Relaxed crystal structures

GeSi3 (P-4m2), relaxed in r2SCAN+rVV10:
{"group": "P-4m2", "cell": {"a": 3.877, "c": 5.482}, "sites": [["Ge", "1a", 0, 0, 0], ["Si", "1c", 0.5, 0.5, 0.5], ["Si", "2g", 0, 0.5, 0.2548]]}

GeSi2 (I41/amd), relaxed in r2SCAN+rVV10:
{"group": "I4_1/amd", "origin": 1, "cell": {"a": 3.889, "c": 16.488}, "sites": [["Ge", "4a", 0, 0, 0], ["Si", "8e", 0, 0, 0.3346]]}

GeSi5 (I-4m2), relaxed in r2SCAN+rVV10:
{"group": "I-4m2", "cell": {"a": 3.865, "c": 16.403}, "sites": [["Ge", "2a", 0, 0, 0], ["Si", "4f", 0, 0.5, 0.0853], ["Si", "4e", 0, 0, 0.3326], ["Si", "2d", 0, 0.5, 0.75]]}

GeOsS (Pmn21), relaxed in r2SCAN+rVV10:
{"group": "Pmn2_1", "cell": {"a": 2.974, "b": 5.31, "c": 6.048}, "sites": [["Os", "2a", 0, 0.7237, 0], ["Ge", "2a", 0, 0.9225, 0.3591], ["S", "2a", 0, 0.5787, 0.6247]]}

GeSi2 (I-4m2), relaxed in r2SCAN+rVV10:
{"group": "I-4m2", "cell": {"a": 3.888, "c": 16.498}, "sites": [["Si", "2a", 0, 0, 0], ["Si", "4f", 0, 0.5, 0.0813], ["Ge", "4e", 0, 0, 0.3341], ["Si", "2d", 0, 0.5, 0.75]]}

GeSi5 (P-3m1), relaxed in r2SCAN+rVV10:
{"group": "P-3m1", "cell": {"a": 3.867, "c": 18.937}, "sites": [["Ge", "2c", 0, 0, 0.0646], ["Si", "2d", "1/3", "2/3", 0.1075], ["Si", "2d", "1/3", "2/3", 0.2316], ["Si", "2d", "2/3", "1/3", 0.2725], ["Si", "2d", "2/3", "1/3", 0.3969], ["Si", "2c", 0, 0, 0.4378]]}

GeSi5 (Pmma), relaxed in r2SCAN+rVV10:
{"group": "Pmma", "cell": {"a": 3.866, "b": 3.867, "c": 16.407}, "sites": [["Ge", "2e", 0.25, 0, 0.0444], ["Si", "2f", 0.25, 0.5, 0.1292], ["Si", "2f", 0.25, 0.5, 0.7886], ["Si", "2e", 0.25, 0, 0.7061], ["Si", "2e", 0.25, 0, 0.3763], ["Si", "2f", 0.25, 0.5, 0.4588]]}
